Relaxed point defects in Ga2ZnGeN4 (Pmn21)

Each is one defect in a periodic cell, named by the atoms that it adds and removes. Nearby atoms may have rearranged, and its site needn't be the most stable one. Unless it was free, the lattice is the bulk crystal's, which may come from another functional.

Ga in place of one N atom (Ga17Ge8N31Zn8, charge +1, atomic moments summing to 0.7 μB), loosely relaxed in r2SCAN:
64
Lattice="6.395 5.4793 -5.1858 6.395 -5.4793 -5.1858 -6.395 5.4793 -5.1858" pbc="T T T"
Ga 4.781 4.529 -12.985
N 3.182 3.595 -12.406
N 6.394 3.758 -12.27
N 4.686 6.367 -12.325
Ga 10.945 0.69 -10.456
Ga 1.847 0.685 -10.443
Ga 4.847 0.937 -10.394
Ga 7.942 0.938 -10.396
Zn 3.155 3.647 -10.383
Ge 6.394 3.677 -10.405
Ge -0.007 3.908 -10.365
Ga 1.615 6.491 -10.4
Ga 4.763 6.354 -10.329
N 6.395 1.915 -9.817
N 0 7.386 -9.835
N 3.256 1.734 -9.679
N 9.534 1.734 -9.683
N 4.88 4.538 -9.747
N 1.563 4.714 -9.744
N 3.225 7.234 -9.657
Ga -0.001 1.798 -9.6
Ga 1.614 -0.953 -7.796
Ga 4.782 -0.888 -7.779
Ga 8.007 -0.887 -7.779
Ge 3.202 1.808 -7.812
Zn 6.396 1.85 -7.787
Ge 9.589 1.81 -7.817
Ga 4.79 4.525 -7.818
Ga -1.61 4.603 -7.814
Ga 1.607 4.602 -7.815
Zn -0.001 7.331 -7.811
Ge 3.187 7.303 -7.797
N -3.175 3.587 -7.26
N 3.173 3.586 -7.259
N 3.214 -1.887 -7.221
N 8.089 0.943 -7.151
Zn 0.009 1.837 -7.158
N 4.69 6.364 -7.184
N 6.395 -1.687 -7.082
N 1.72 0.881 -7.126
N 4.705 0.943 -7.149
N 6.394 3.76 -7.073
N -1.683 6.416 -7.139
N 1.682 6.416 -7.142
N -0.001 3.807 -7.048
Zn 3.235 -1.832 -5.199
Ga 4.777 1.016 -5.211
Zn -3.119 3.593 -5.234
Zn 3.119 3.596 -5.232
Ge 6.394 3.666 -5.208
Ga 1.635 0.874 -5.137
Ge -0.001 3.737 -5.148
N 0 1.898 -4.7
N 1.512 -0.942 -4.557
N 4.823 -0.761 -4.557
N 4.814 4.416 -4.552
N 3.168 1.759 -4.464
N -4.813 4.41 -4.549
N -1.52 4.599 -4.539
N 1.518 4.6 -4.539
Ga 1.602 -0.953 -2.629
Ge 3.206 1.825 -2.604
Zn -0.001 1.857 -2.551
N 1.702 0.888 -1.987

Ga in place of one N atom (Ga17Ge8N31Zn8, charge -1, atomic moments summing to 0.7 μB), loosely relaxed in r2SCAN:
64
Lattice="6.395 5.4793 -5.1858 6.395 -5.4793 -5.1858 -6.395 5.4793 -5.1858" pbc="T T T"
Ga 4.802 4.589 -12.98
N 3.224 3.562 -12.482
N 6.394 3.762 -12.259
N 4.69 6.4 -12.313
Zn 3.521 3.446 -10.516
Ga 1.628 6.626 -10.502
Ga 1.563 0.948 -10.368
Ga 4.824 0.896 -10.394
Ga 11.12 0.866 -10.423
Ge 6.442 3.692 -10.392
Ga 4.768 6.413 -10.37
Ga 7.972 0.935 -10.286
N -0.109 1.767 -9.84
N 6.364 1.923 -9.819
N -0.025 7.452 -9.83
N 9.597 1.755 -9.68
Ga 1.711 4.551 -9.727
N 4.95 4.58 -9.726
N 3.254 7.372 -9.664
N 3.217 1.669 -9.635
Ga 1.591 -0.905 -7.807
Ga 4.748 -0.922 -7.8
Ge 3.207 1.803 -7.755
Ge 9.615 1.842 -7.826
Zn -0.009 1.871 -7.803
Zn 6.342 1.887 -7.796
Ga 4.759 4.541 -7.788
Ga -1.558 4.554 -7.796
Zn 0.032 7.31 -7.797
Ge 3.159 7.294 -7.795
Ga 7.959 -0.903 -7.681
Ga 1.652 4.537 -7.511
N 8.059 1.017 -7.27
N 3.161 -1.879 -7.227
N 6.308 -1.802 -7.166
N 1.676 0.919 -7.151
N -3.18 3.614 -7.239
N 4.662 6.37 -7.174
N 4.715 0.892 -7.132
N 3.288 3.517 -7.054
N 6.394 3.789 -7.07
N -1.669 6.39 -7.149
N -0.025 3.723 -6.962
N 1.681 6.445 -7.021
Ge 6.304 -1.928 -5.267
Zn 3.182 -1.835 -5.211
Ga 1.593 0.91 -5.209
Ga 4.834 0.894 -5.193
Zn -3.194 3.735 -5.214
Ge 6.359 3.734 -5.202
Zn 3.185 3.596 -5.064
Ge -0.021 3.655 -5.111
N 4.837 -0.936 -4.555
N 0.004 1.855 -4.631
N -4.904 4.593 -4.557
N 1.532 -0.908 -4.541
N 3.202 1.669 -4.475
N -1.515 4.596 -4.535
N 1.495 4.565 -4.484
N 4.846 4.569 -4.529
Ga 1.612 -0.91 -2.597
Zn -0.022 1.782 -2.616
Ge 3.201 1.767 -2.624
N 1.691 0.914 -1.941

Ga in place of one Zn atom (Ga17Ge8N32Zn7, charge +1), relaxed in r2SCAN:
64
Lattice="6.395 5.4793 -5.1858 6.395 -5.4793 -5.1858 -6.395 5.4793 -5.1858" pbc="T T T"
Ga 4.799 4.547 -12.975
N 3.207 3.59 -12.414
N 4.766 6.425 -12.343
N 6.397 3.753 -12.247
Ga 1.609 0.91 -10.38
Ga 4.808 0.921 -10.374
Ga 7.987 0.921 -10.374
Ga 11.186 0.909 -10.38
Zn 3.201 3.64 -10.374
Ge 6.397 3.678 -10.375
Ga 1.598 6.401 -10.376
Ga 4.802 6.396 -10.358
N 6.397 1.897 -9.815
N 0.002 7.374 -9.823
N 3.199 1.729 -9.66
N 9.596 1.73 -9.66
N 0.002 1.899 -9.747
N 1.515 4.569 -9.728
N 4.885 4.571 -9.732
N 3.202 7.208 -9.657
Ga 1.601 -0.933 -7.789
Ga 4.793 -0.924 -7.785
Ga 8.002 -0.923 -7.784
Ga 0.002 1.847 -7.768
Ge 3.205 1.812 -7.794
Zn 6.397 1.837 -7.776
Ge 9.589 1.812 -7.795
Ga -1.615 4.57 -7.79
Ga 1.618 4.57 -7.789
Ga 4.798 4.561 -7.783
Zn 0.002 7.322 -7.783
Ge 3.196 7.281 -7.783
N 3.193 -1.89 -7.228
N 1.633 0.945 -7.157
N -3.194 3.586 -7.225
N 3.198 3.586 -7.225
N 6.397 -1.736 -7.054
N 4.692 0.905 -7.136
N 8.103 0.905 -7.136
N 0.002 3.687 -7.087
N 6.397 3.747 -7.067
N -1.68 6.385 -7.135
N 1.684 6.385 -7.135
N 4.713 6.395 -7.131
Zn 3.197 -1.839 -5.189
Ge 6.397 -1.785 -5.187
Ga 1.597 0.917 -5.172
Ga 4.802 0.922 -5.19
Zn -3.197 3.638 -5.185
Zn 3.2 3.638 -5.185
Ge 0.002 3.675 -5.179
Ge 6.397 3.675 -5.197
N 0.002 1.893 -4.64
N 1.514 -0.908 -4.546
N 4.884 -0.911 -4.543
N 3.198 1.728 -4.472
N -4.885 4.57 -4.543
N -1.506 4.566 -4.549
N 1.51 4.567 -4.549
N 4.889 4.57 -4.543
Ga 1.602 -0.917 -2.597
Zn 0.002 1.84 -2.592
Ge 3.203 1.802 -2.597
N 1.686 0.917 -1.946

Ge in place of one N atom (Ga16Ge9N31Zn8, charge +1, atomic moments summing to 1.5 μB), loosely relaxed in r2SCAN:
64
Lattice="6.395 5.4793 -5.1858 6.395 -5.4793 -5.1858 -6.395 5.4793 -5.1858" pbc="T T T"
Ga 4.787 4.595 -12.963
N 3.19 3.576 -12.46
N 4.683 6.407 -12.302
N 6.372 3.769 -12.238
Zn 3.535 3.437 -10.519
Ga 1.581 6.756 -10.48
Ga 1.554 0.936 -10.367
Ga 4.803 0.902 -10.384
Ga 11.114 0.893 -10.391
Ge 6.422 3.699 -10.372
Ga 4.773 6.416 -10.367
Ga 7.95 0.968 -10.272
N -0.09 1.826 -9.828
N 6.344 1.928 -9.793
N -0.058 7.446 -9.802
Ge 1.691 4.545 -9.676
N 4.915 4.59 -9.71
N 3.187 1.698 -9.632
N 9.573 1.762 -9.645
N 3.209 7.309 -9.639
Ga 1.57 -0.898 -7.783
Ga 4.724 -0.9 -7.805
Ge 9.601 1.833 -7.793
Zn -0.021 1.867 -7.784
Zn 6.328 1.881 -7.777
Ga -1.593 4.563 -7.782
Ga 4.769 4.557 -7.768
Zn -0.012 7.333 -7.762
Ge 3.16 7.314 -7.755
Ga 7.947 -0.919 -7.742
Ge 3.181 1.806 -7.748
Ga 1.652 4.598 -7.381
N 3.154 -1.866 -7.213
N 6.301 -1.777 -7.175
N 8.049 0.964 -7.185
N -3.203 3.605 -7.219
N 1.656 0.929 -7.139
N 4.692 0.908 -7.126
N 3.253 3.548 -7.09
N 6.383 3.777 -7.051
N -1.696 6.396 -7.138
N 4.656 6.385 -7.144
N -0.024 3.746 -6.995
N 1.661 6.477 -7.016
Ge 6.217 -1.916 -5.321
Zn 3.152 -1.824 -5.189
Ga 1.571 0.924 -5.197
Ga 4.782 0.917 -5.19
Zn -3.218 3.724 -5.199
Ge 6.343 3.749 -5.186
Zn 3.183 3.61 -5.07
Ge -0.044 3.665 -5.126
N -0.02 1.878 -4.629
N 1.509 -0.893 -4.524
N 4.831 -0.913 -4.547
N 3.174 1.699 -4.464
N -4.917 4.589 -4.536
N -1.547 4.587 -4.541
N 1.478 4.582 -4.517
N 4.839 4.588 -4.516
Ga 1.593 -0.906 -2.582
Zn -0.034 1.787 -2.618
Ge 3.174 1.773 -2.611
N 1.665 0.921 -1.934

Ge in place of one N atom (Ga16Ge9N31Zn8, charge +3, atomic moments summing to 1.5 μB), loosely relaxed in r2SCAN:
64
Lattice="6.395 5.4793 -5.1858 6.395 -5.4793 -5.1858 -6.395 5.4793 -5.1858" pbc="T T T"
Ge 3.199 7.284 -12.961
Ga 4.787 4.545 -12.944
N 3.189 3.592 -12.416
N 6.397 3.754 -12.272
N 4.661 6.357 -12.269
Ga 1.905 0.664 -10.557
Ga 10.835 0.638 -10.545
Ga 4.843 0.943 -10.395
Ga 7.935 0.945 -10.389
Zn 3.185 3.653 -10.397
Ge 6.396 3.69 -10.41
Ga 1.607 6.462 -10.402
Ga 4.766 6.369 -10.306
N 6.391 1.927 -9.806
N 0 7.37 -9.826
N 3.191 1.746 -9.674
N 9.594 1.747 -9.664
N 4.88 4.545 -9.747
N 1.547 4.636 -9.731
N 3.194 7.233 -9.657
Ge 0.011 1.732 -9.49
Ga 1.608 -0.934 -7.771
Ga 4.767 -0.887 -7.796
Ga 8.025 -0.889 -7.793
Ge 3.197 1.812 -7.79
Zn 6.393 1.846 -7.782
Ga 4.8 4.512 -7.831
Ga -1.603 4.592 -7.785
Ga 1.607 4.596 -7.78
Zn 0 7.329 -7.795
Ge 3.167 7.32 -7.802
N 3.208 -1.879 -7.225
N 4.705 0.934 -7.153
N 8.077 0.933 -7.15
Zn -0.021 1.864 -7.169
N -3.183 3.588 -7.247
N 3.188 3.593 -7.244
N 4.691 6.376 -7.198
N 6.395 -1.697 -7.108
N 1.711 0.895 -7.121
N 6.4 3.762 -7.075
N -1.685 6.412 -7.138
N 1.689 6.414 -7.131
N 0.002 3.831 -7.018
Ge 6.396 -1.55 -5.263
Zn 3.214 -1.823 -5.208
Ga 4.79 0.984 -5.221
Zn -3.131 3.599 -5.221
Zn 3.134 3.597 -5.22
Ge 6.403 3.648 -5.221
Ga 1.622 0.896 -5.135
Ge 0.001 3.748 -5.137
N -0.001 1.913 -4.677
N 1.518 -0.93 -4.574
N 4.852 -0.838 -4.549
N 3.2 1.754 -4.485
N -4.855 4.483 -4.54
N 4.87 4.49 -4.532
N -1.529 4.607 -4.541
N 1.533 4.607 -4.538
Ga 1.605 -0.967 -2.654
Zn 0.007 1.846 -2.583
Ge 3.23 1.832 -2.627
N 1.713 0.888 -2.04

Ge in place of one N atom (Ga16Ge9N31Zn8, charge +5), loosely relaxed in r2SCAN:
64
Lattice="6.395 5.4793 -5.1858 6.395 -5.4793 -5.1858 -6.395 5.4793 -5.1858" pbc="T T T"
Ga 4.766 4.479 -12.91
N 3.206 3.59 -12.363
N 4.838 6.524 -12.325
N 6.396 3.761 -12.229
Ga 1.722 0.958 -10.504
Ga 11.071 0.957 -10.502
Ga 4.825 0.986 -10.358
Ga 7.967 0.986 -10.358
Ge 6.397 3.698 -10.359
Ga 1.576 6.473 -10.377
Zn 3.208 3.661 -10.346
Ga 4.724 6.385 -10.299
N 0.001 1.896 -10.108
N 6.396 1.933 -9.789
N 1.505 4.609 -9.76
N 0.001 7.425 -9.804
N 3.21 1.775 -9.659
N 9.582 1.775 -9.659
N 4.887 4.592 -9.729
N 3.174 7.277 -9.665
Zn 0.007 0.657 -8.627
Ga -1.746 4.657 -7.873
Ga 1.758 4.664 -7.877
Ge 3.176 1.861 -7.805
Zn 6.396 1.866 -7.766
Ge 9.613 1.86 -7.805
Ga 4.811 4.562 -7.797
Ge -3.159 7.308 -7.807
Zn 0.001 7.337 -7.786
Ge 3.163 7.309 -7.806
Ga 1.633 -1.004 -7.723
Ga 4.705 -0.824 -7.685
Ga 8.087 -0.825 -7.685
N 3.193 -1.889 -7.175
N 6.396 -1.658 -7.157
N -3.183 3.619 -7.197
N 3.186 3.62 -7.197
N 4.669 6.402 -7.224
N 1.556 1.046 -7.141
N 4.654 0.981 -7.112
N 8.136 0.98 -7.112
N 6.398 3.775 -7.055
N -1.656 6.396 -7.12
N 1.659 6.398 -7.12
Ge -0.003 2.36 -6.906
Zn 3.192 -1.816 -5.157
Ge 6.396 -1.757 -5.219
Ga 4.819 0.993 -5.19
Zn -3.214 3.687 -5.169
Zn 3.217 3.687 -5.168
Ge 6.396 3.705 -5.198
Ga 1.671 0.908 -5.116
N -0.001 2.002 -4.948
N 4.894 -0.87 -4.574
N 1.51 -0.886 -4.544
N 3.222 1.798 -4.48
Ge 0.001 3.79 -4.496
N -1.575 4.644 -4.479
N 1.577 4.643 -4.48
N -4.928 4.669 -4.49
N 4.931 4.669 -4.49
Ga 1.59 -0.917 -2.612
Zn 0.002 1.82 -2.28
N 1.73 0.923 -2.039

Ge in place of one N atom (Ga16Ge9N31Zn8, charge -1), loosely relaxed in r2SCAN:
64
Lattice="6.395 5.4793 -5.1858 6.395 -5.4793 -5.1858 -6.395 5.4793 -5.1858" pbc="T T T"
Ga 4.78 4.563 -12.978
N 3.187 3.583 -12.401
N 6.395 3.757 -12.276
N 4.639 6.337 -12.223
Ga 1.787 0.794 -10.465
Ga 11.002 0.794 -10.465
Ga 4.85 0.919 -10.396
Ga 7.939 0.919 -10.396
Zn 3.155 3.631 -10.369
Ge 6.394 3.672 -10.408
Ga 1.611 6.481 -10.403
Ga 4.778 6.367 -10.303
N 6.394 1.907 -9.829
N 0 7.402 -9.842
N 3.294 1.719 -9.668
N 9.495 1.719 -9.668
N 4.885 4.529 -9.739
N 1.546 4.701 -9.747
N 3.208 7.242 -9.661
Ge -0.001 1.823 -9.611
Ga 1.615 -0.917 -7.792
Ga 4.771 -0.882 -7.789
Ga 8.019 -0.882 -7.789
Ge 3.179 1.788 -7.803
Ge 9.61 1.788 -7.803
Zn 6.395 1.854 -7.796
Ga 4.778 4.518 -7.815
Ga -1.579 4.574 -7.81
Ga 1.579 4.574 -7.809
Zn 0 7.333 -7.817
Ge 3.169 7.294 -7.807
Zn -0.001 1.832 -7.398
N -3.165 3.575 -7.262
N 3.165 3.576 -7.262
N 3.208 -1.896 -7.216
N 4.714 0.948 -7.152
N 8.076 0.948 -7.152
N 4.649 6.343 -7.222
N 6.395 -1.649 -7.134
N 6.395 3.765 -7.067
N -1.667 6.406 -7.146
N 1.666 6.406 -7.147
N 1.755 0.857 -7.037
N 0 3.824 -6.979
Zn 3.239 -1.848 -5.183
Ge 6.395 -1.622 -5.245
Ga 4.783 1.002 -5.217
Zn -3.141 3.612 -5.232
Zn 3.141 3.611 -5.232
Ge 6.395 3.704 -5.194
Ga 1.616 0.888 -5.117
Ge 0 3.699 -5.126
N 1.509 -0.95 -4.554
N 4.848 -0.778 -4.562
N -0.001 1.889 -4.606
N -4.813 4.461 -4.551
N 4.812 4.461 -4.552
N 3.186 1.763 -4.475
N -1.521 4.585 -4.536
N 1.521 4.585 -4.536
Ga 1.617 -0.962 -2.63
Ge 3.225 1.815 -2.621
Zn 0 1.844 -2.481
N 1.746 0.863 -2.037

Ge in place of one N atom (Ga16Ge9N31Zn8, charge +2, atomic moments summing to 0.7 μB), loosely relaxed in r2SCAN:
64
Lattice="6.395 5.4793 -5.1858 6.395 -5.4793 -5.1858 -6.395 5.4793 -5.1858" pbc="T T T"
Ga 4.786 4.602 -12.963
N 3.167 3.588 -12.437
N 4.682 6.409 -12.305
N 6.365 3.77 -12.235
Zn 3.575 3.425 -10.542
Ga 1.623 6.767 -10.508
Ga 1.542 0.921 -10.369
Ga 4.796 0.91 -10.385
Ga 11.103 0.871 -10.392
Ge 6.419 3.702 -10.375
Ga 4.78 6.433 -10.374
Ga 7.941 0.981 -10.276
N -0.101 1.8 -9.826
N 6.333 1.936 -9.793
N -0.028 7.415 -9.805
N 9.573 1.767 -9.657
N 4.879 4.598 -9.705
N 3.154 1.749 -9.632
Ge 1.642 4.538 -9.637
N 3.221 7.316 -9.638
Ga 1.57 -0.9 -7.776
Ga 4.714 -0.899 -7.807
Ga 7.934 -0.905 -7.761
Ge 9.607 1.837 -7.806
Zn -0.022 1.864 -7.782
Zn 6.325 1.883 -7.778
Ga -1.59 4.569 -7.771
Ga 4.777 4.561 -7.752
Zn -0.015 7.337 -7.76
Ge 3.164 7.315 -7.754
Ge 3.177 1.807 -7.737
Ga 1.671 4.588 -7.322
N 3.155 -1.868 -7.202
N 6.299 -1.779 -7.194
N 8.051 0.969 -7.199
N -3.199 3.608 -7.228
N 1.655 0.929 -7.137
N 4.689 0.908 -7.131
N 3.265 3.546 -7.085
N -1.702 6.405 -7.135
N 4.656 6.385 -7.142
N -0.021 3.746 -6.999
N 6.385 3.772 -7.046
N 1.659 6.474 -7.029
Ge 6.217 -1.973 -5.358
Zn 3.161 -1.819 -5.182
Ga 1.574 0.933 -5.198
Ga 4.794 0.921 -5.196
Zn -3.218 3.727 -5.207
Ge 6.353 3.736 -5.18
Zn 3.184 3.603 -5.062
Ge -0.053 3.671 -5.125
N -0.018 1.884 -4.631
N 1.502 -0.885 -4.521
N 4.894 -0.909 -4.543
N 3.184 1.694 -4.459
N -4.911 4.583 -4.529
N -1.558 4.6 -4.543
N 1.475 4.589 -4.532
N 4.84 4.565 -4.511
Ga 1.593 -0.907 -2.576
Zn -0.037 1.776 -2.626
Ge 3.164 1.77 -2.606
N 1.659 0.919 -1.932

Ge in place of one N atom (Ga16Ge9N31Zn8, charge +4, atomic moments summing to 0.7 μB), loosely relaxed in r2SCAN:
64
Lattice="6.395 5.4793 -5.1858 6.395 -5.4793 -5.1858 -6.395 5.4793 -5.1858" pbc="T T T"
Ga 4.726 4.474 -12.889
N 3.165 3.582 -12.356
N 4.769 6.442 -12.326
N 6.397 3.775 -12.233
Ga 1.716 0.967 -10.497
Ga 11.077 0.967 -10.497
Ge 6.397 3.717 -10.359
Ga 1.58 6.455 -10.365
Ga 4.808 1.012 -10.344
Ga 7.985 1.012 -10.344
Ge 0.002 3.718 -10.346
Zn 3.19 3.684 -10.334
Ga 4.746 6.413 -10.311
N 0.001 1.88 -10.072
N 6.396 1.951 -9.788
N 0.001 7.417 -9.795
N 1.502 4.613 -9.697
N 4.886 4.609 -9.725
N 3.176 7.278 -9.661
N 3.2 1.797 -9.65
N 9.593 1.797 -9.65
Zn 0.001 0.552 -8.651
Ge 3.196 1.835 -7.791
Ge 9.596 1.834 -7.791
Zn 6.396 1.858 -7.76
Ga 4.806 4.562 -7.793
Ga -1.727 4.656 -7.812
Ga 1.729 4.657 -7.809
Zn 0.001 7.342 -7.774
Ge 3.18 7.309 -7.804
Ga 1.672 -1.005 -7.703
Ga 4.785 -0.861 -7.711
Ga 8.01 -0.862 -7.709
N 3.233 -1.896 -7.172
N -3.185 3.603 -7.18
N 3.189 3.604 -7.179
N 4.686 6.401 -7.221
N 1.626 0.965 -7.141
N 4.68 0.957 -7.106
N 8.112 0.957 -7.106
N 6.397 3.77 -7.054
N -1.671 6.421 -7.105
N 1.674 6.422 -7.105
N 6.397 -1.664 -7.043
Ge 0 2.294 -7.039
Ga 4.817 0.976 -5.18
Ge 6.397 3.691 -5.197
Zn 3.208 -1.795 -5.149
Ga 1.651 0.935 -5.126
Zn -3.203 3.697 -5.149
Zn 3.207 3.697 -5.149
N 0 2.038 -5.038
Ge 0.003 3.933 -5.003
N 1.512 -0.87 -4.539
N 4.896 -0.867 -4.513
N 3.22 1.798 -4.475
N -4.931 4.663 -4.486
N -1.575 4.674 -4.466
N 1.58 4.674 -4.464
N 4.935 4.663 -4.486
Ga 1.592 -0.918 -2.608
Ge 3.218 1.829 -2.618
Zn 0.002 1.878 -2.314
N 1.712 0.921 -2.035

Ge in place of one Zn atom (Ga16Ge9N32Zn7, charge +2), relaxed in r2SCAN:
64
Lattice="6.395 5.4793 -5.1858 6.395 -5.4793 -5.1858 -6.395 5.4793 -5.1858" pbc="T T T"
Ga 4.809 4.525 -12.986
N 3.213 3.595 -12.415
N 4.815 6.453 -12.362
N 6.397 3.748 -12.245
Ga 1.628 0.894 -10.382
Ga 4.814 0.921 -10.373
Ga 7.98 0.921 -10.373
Ga 11.166 0.894 -10.383
Zn 3.204 3.642 -10.379
Ge 0.002 3.72 -10.367
Ge 6.397 3.675 -10.372
Ga 1.601 6.405 -10.375
Ga 4.806 6.394 -10.336
N 6.397 1.897 -9.81
N 0.002 7.371 -9.827
N 3.2 1.731 -9.665
N 9.594 1.731 -9.664
N 0.001 1.903 -9.69
N 1.52 4.571 -9.727
N 4.884 4.571 -9.736
N 3.205 7.208 -9.658
Ga 1.591 -0.953 -7.799
Ga 4.789 -0.927 -7.784
Ga 8.005 -0.927 -7.784
Ge 3.216 1.83 -7.808
Zn 6.397 1.835 -7.775
Ge 9.579 1.829 -7.808
Ge 0.003 1.852 -7.771
Ga -1.634 4.578 -7.797
Ga 1.638 4.577 -7.797
Ga 4.803 4.565 -7.784
Ge -3.189 7.283 -7.781
Zn 0.002 7.318 -7.788
Ge 3.193 7.283 -7.781
N 3.186 -1.885 -7.23
N 1.585 0.974 -7.176
N -3.195 3.59 -7.223
N 3.2 3.59 -7.223
N 4.672 0.9 -7.134
N 8.122 0.9 -7.134
N 0.002 3.633 -7.104
N 6.397 3.745 -7.071
N -1.676 6.381 -7.133
N 1.679 6.381 -7.134
N 4.714 6.401 -7.127
N 6.397 -1.739 -7.044
Zn 3.195 -1.838 -5.194
Ga 4.799 0.926 -5.189
Zn -3.196 3.637 -5.183
Zn 3.2 3.636 -5.183
Ge 0.002 3.668 -5.157
Ge 6.397 3.671 -5.203
Ga 1.594 0.915 -5.149
N 0.002 1.89 -4.635
N -1.504 4.564 -4.554
N 1.508 4.564 -4.554
N 1.515 -0.908 -4.549
N 4.879 -0.909 -4.542
N 3.194 1.729 -4.472
N -4.887 4.566 -4.545
N 4.891 4.567 -4.545
Ga 1.596 -0.914 -2.598
Zn 0.002 1.84 -2.586
N 1.684 0.922 -1.94

Ge in place of one Ga atom (Ga39Ge21N80Zn20, charge +1), relaxed in r2SCAN:
160
Lattice="12.7899 0 0 6.395 -5.4793 -10.3716 6.395 10.9587 -5.1858" pbc="T T T"
N 14.298 4.622 -14.924
N 17.674 4.573 -14.909
N 20.696 4.572 -14.908
N 24.072 4.567 -14.906
Zn 12.793 1.838 -12.954
Ge 15.987 1.796 -12.963
Zn 19.186 1.842 -12.96
Ge 22.384 1.801 -12.965
Ga 11.185 4.555 -12.956
Ga 17.585 4.556 -12.962
Ga 20.788 4.557 -12.961
Ga 14.397 4.559 -12.937
N 15.987 3.585 -12.412
N 22.383 3.584 -12.404
N 11.105 0.913 -12.315
N 14.477 0.909 -12.316
N 17.499 0.909 -12.316
N 20.872 0.912 -12.316
N 11.107 6.389 -12.32
N 14.472 6.388 -12.311
N 17.495 6.392 -12.328
N 20.873 6.388 -12.317
N 12.794 3.749 -12.25
N 19.184 3.749 -12.245
Ge 7.992 -4.56 -10.367
Ga 11.211 -4.568 -10.379
Ga 14.387 -4.56 -10.37
Ga 17.575 -4.577 -10.378
Zn 9.597 -1.812 -10.378
Ge 12.791 -1.798 -10.375
Zn 15.985 -1.844 -10.373
Ge 19.199 -1.786 -10.382
Ga 7.991 0.927 -10.371
Ga 11.194 0.919 -10.369
Ga 14.386 0.914 -10.37
Ga 17.592 0.91 -10.37
Zn 9.591 3.639 -10.363
Zn 15.99 3.634 -10.364
Ge 12.791 3.675 -10.37
Ge 19.184 3.675 -10.371
Ga 11.195 6.396 -10.368
Ga 14.382 6.395 -10.354
Ga 17.59 6.396 -10.371
Ga 20.779 6.394 -10.369
N 6.443 -3.612 -9.83
N 12.783 -3.584 -9.811
N 12.791 1.89 -9.814
N 19.183 1.889 -9.812
N 12.789 7.373 -9.812
N 19.185 7.373 -9.814
N 9.548 -3.772 -9.668
N 15.998 -3.75 -9.652
N 7.913 -0.912 -9.722
N 11.277 -0.918 -9.721
N 14.302 -0.916 -9.723
N 17.682 -0.934 -9.722
N 9.593 1.729 -9.652
N 15.991 1.722 -9.654
N 11.281 4.566 -9.725
N 14.303 4.563 -9.723
N 17.673 4.567 -9.726
N 20.694 4.566 -9.723
N 9.592 7.21 -9.653
N 15.988 7.21 -9.655
Ge 9.584 -3.682 -7.758
Ge 15.988 -3.681 -7.776
Zn 12.797 -3.638 -7.771
Ga 7.994 -0.916 -7.773
Ga 11.192 -0.92 -7.774
Ga 14.393 -0.921 -7.777
Ga 17.58 -0.924 -7.772
Zn 6.391 1.836 -7.773
Ge 9.592 1.798 -7.78
Zn 12.786 1.836 -7.776
Ge 15.987 1.796 -7.781
Ga 7.998 4.556 -7.778
Ga 11.189 4.557 -7.777
Ga 14.394 4.556 -7.775
Ga 17.583 4.558 -7.777
Ge 9.595 7.274 -7.78
Zn 12.793 7.315 -7.772
Ge 15.991 7.279 -7.779
Zn 19.186 7.308 -7.778
Zn 6.393 -3.643 -7.749
N 9.591 -1.9 -7.232
N 15.986 -1.897 -7.218
N 9.594 3.582 -7.222
N 15.989 3.579 -7.22
N 9.592 9.064 -7.216
N 15.989 9.065 -7.22
N 6.395 -1.738 -7.063
N 12.792 -1.731 -7.056
N 8.08 0.909 -7.13
N 11.102 0.907 -7.129
N 14.475 0.908 -7.13
N 17.495 0.905 -7.128
N 6.395 3.746 -7.062
N 12.791 3.743 -7.059
N 8.083 6.39 -7.132
N 11.105 6.389 -7.131
N 14.48 6.389 -7.134
N 17.502 6.39 -7.13
N 12.79 9.229 -7.062
N 19.183 9.23 -7.062
Ge 6.396 -1.802 -5.185
Zn 9.59 -1.84 -5.184
Ge 12.789 -1.801 -5.184
Zn 15.986 -1.84 -5.182
Ga 4.799 0.919 -5.183
Ga 7.987 0.921 -5.185
Ga 11.193 0.921 -5.185
Ga 14.381 0.921 -5.19
Zn 9.591 3.644 -5.186
Zn 15.987 3.644 -5.185
Ge 6.394 3.681 -5.189
Ge 12.79 3.683 -5.188
Ga 7.995 6.398 -5.188
Ga 11.198 6.403 -5.186
Ga 14.387 6.403 -5.188
Ga 17.592 6.404 -5.185
Zn 9.615 9.111 -5.186
Zn 15.981 9.118 -5.181
Ge 6.379 9.157 -5.197
Ge 12.794 9.159 -5.189
N 6.392 1.896 -4.627
N 12.792 1.895 -4.621
N 6.408 7.389 -4.623
N 12.792 7.378 -4.627
N 4.884 -0.912 -4.539
N 7.906 -0.91 -4.54
N 11.277 -0.911 -4.542
N 14.3 -0.904 -4.527
N 9.591 1.733 -4.468
N 15.978 1.727 -4.452
N 4.885 4.574 -4.538
N 7.905 4.572 -4.539
N 11.279 4.572 -4.538
N 14.302 4.571 -4.54
N 9.591 7.22 -4.467
N 15.99 7.214 -4.467
Ga 4.796 -0.924 -2.598
Ga 7.999 -0.919 -2.594
Ga 11.181 -0.921 -2.602
Ga 14.393 -0.942 -2.594
Ge 3.213 1.814 -2.59
Zn 6.398 1.841 -2.593
Ge 9.589 1.802 -2.597
Zn 12.771 1.849 -2.599
Ga 4.797 4.569 -2.595
Ga 7.996 4.56 -2.595
Ga 11.183 4.562 -2.595
Ga 14.392 4.571 -2.601
N 3.196 3.59 -2.032
N 9.592 3.585 -2.036
N 1.69 0.91 -1.886
N 4.706 0.909 -1.943
N 8.082 0.911 -1.944
N 11.105 0.909 -1.944
N 6.393 3.747 -1.875
N 12.793 3.745 -1.876
